Relaxed surfaces of Sc3Ta2B8BiTl (P3m1)

Miller indices refer to the conventional cell with roughly a = 3.1 Å, c = 22.2 Å. A slab's termination, or an adsorbate's site, needn't be the most stable one. Unless it was free, the lattice is the bulk crystal's, which may come from another functional.

A (0001) slab (8 B, 1 Bi, 3 Sc, 2 Ta and 1 Tl atoms), relaxed in r2SCAN with the first 11 atoms held:
15
Lattice="3.1389 0 0 -1.5695 2.7184 0 0 0 33.6722" pbc="T T F"
B 1.569 0.906 11.763
B 0 1.812 11.771
Ta 0 0 13.436
B 1.569 0.906 15.097
B 0 1.812 15.099
Sc 0 0 16.845
B 1.569 0.906 18.595
B 0 1.812 18.594
Ta 0 0 20.258
B 1.569 0.906 21.93
B 0 1.812 21.917
Tl 0 1.812 7.424
Sc 0 0 10.112
Sc 0 0 23.572
Bi 0 1.812 26.203
